Relaxed surfaces of NbTeCl (C2/m)

Miller indices refer to the conventional cell with roughly a = 14.9 Å, b = 3.4 Å, c = 6.2 Å, beta = 107.9°. A slab's termination, or an adsorbate's site, needn't be the most stable one. Unless it was free, the lattice is the bulk crystal's, which may come from another functional.

A (100) slab (4 Cl, 4 Nb and 4 Te atoms), relaxed in r2SCAN+D4:
12
Lattice="3.4296 0 0 0 6.1954 0 0 0 26.09" pbc="T T F"
Te 0 2.574 7.387
Cl 1.715 5.624 8.201
Nb 1.715 1.811 9.458
Nb 0 4.178 9.574
Cl 0 0.364 10.825
Te 1.715 3.413 11.646
Te 1.715 0.301 14.444
Cl 0 3.35 15.265
Nb 0 5.732 16.516
Nb 1.715 1.904 16.632
Cl 1.715 4.286 17.889
Te 0 1.14 18.703

A (401) slab (10 Cl, 10 Nb and 10 Te atoms), relaxed in r2SCAN+D4:
30
Lattice="3.4296 0 0 1.7148 16.1758 0 0 0 29.8337" pbc="T T F"
Te 1.715 14.577 7.423
Nb 3.43 13.154 9.075
Cl 1.715 11.304 9.354
Cl 1.715 0.912 9.476
Te 3.43 4.115 10.07
Nb 1.715 15.24 10.118
Nb 1.715 2.589 11.637
Te 3.43 13.723 11.725
Cl 1.715 6.53 12.162
Cl 3.43 0.728 12.251
Nb 3.43 4.662 12.759
Te 3.43 9.706 12.79
Te 1.715 3.129 14.323
Nb 1.715 8.165 14.348
Cl 3.43 6.297 14.929
Cl 1.715 12.093 14.905
Nb 3.43 10.225 15.486
Te 3.43 15.261 15.51
Te 1.715 8.684 17.043
Nb 1.715 13.728 17.075
Cl 3.43 1.486 17.582
Cl 3.43 11.86 17.672
Te 1.715 4.667 18.109
Nb 3.43 15.801 18.197
Nb 3.43 3.149 19.716
Te 1.715 14.275 19.764
Cl 1.715 1.302 20.358
Cl 3.43 7.086 20.48
Nb 1.715 5.236 20.758
Te 3.43 3.813 22.411

A (40-1) slab (10 Cl, 10 Nb and 10 Te atoms), relaxed in r2SCAN+D4:
30
Lattice="3.4296 0 0 1.7148 12.4157 0 0 0 33.9126" pbc="T T F"
Cl 1.715 5.802 7.66
Te 3.43 2.436 8.425
Nb 3.43 5.011 9.339
Nb 1.715 2.998 10.543
Cl 1.715 0.296 10.842
Te 1.715 5.658 11.405
Te 1.715 9.737 11.902
Cl 3.43 2.562 12.444
Nb 1.715 12.3 12.786
Nb 3.43 10.291 14.039
Cl 3.43 7.619 14.379
Te 1.715 0.442 14.923
Te 1.715 4.64 15.455
Cl 1.715 9.886 15.99
Nb 1.715 7.212 16.325
Nb 3.43 5.204 17.587
Cl 3.43 2.53 17.923
Te 3.43 7.776 18.458
Te 3.43 11.973 18.99
Cl 1.715 4.797 19.534
Nb 1.715 2.125 19.874
Nb 3.43 0.115 21.127
Cl 1.715 9.853 21.469
Te 3.43 2.679 22.01
Te 3.43 6.757 22.508
Cl 3.43 12.12 23.071
Nb 3.43 9.417 23.369
Nb 1.715 7.404 24.573
Te 1.715 9.979 25.487
Cl 3.43 6.613 26.252
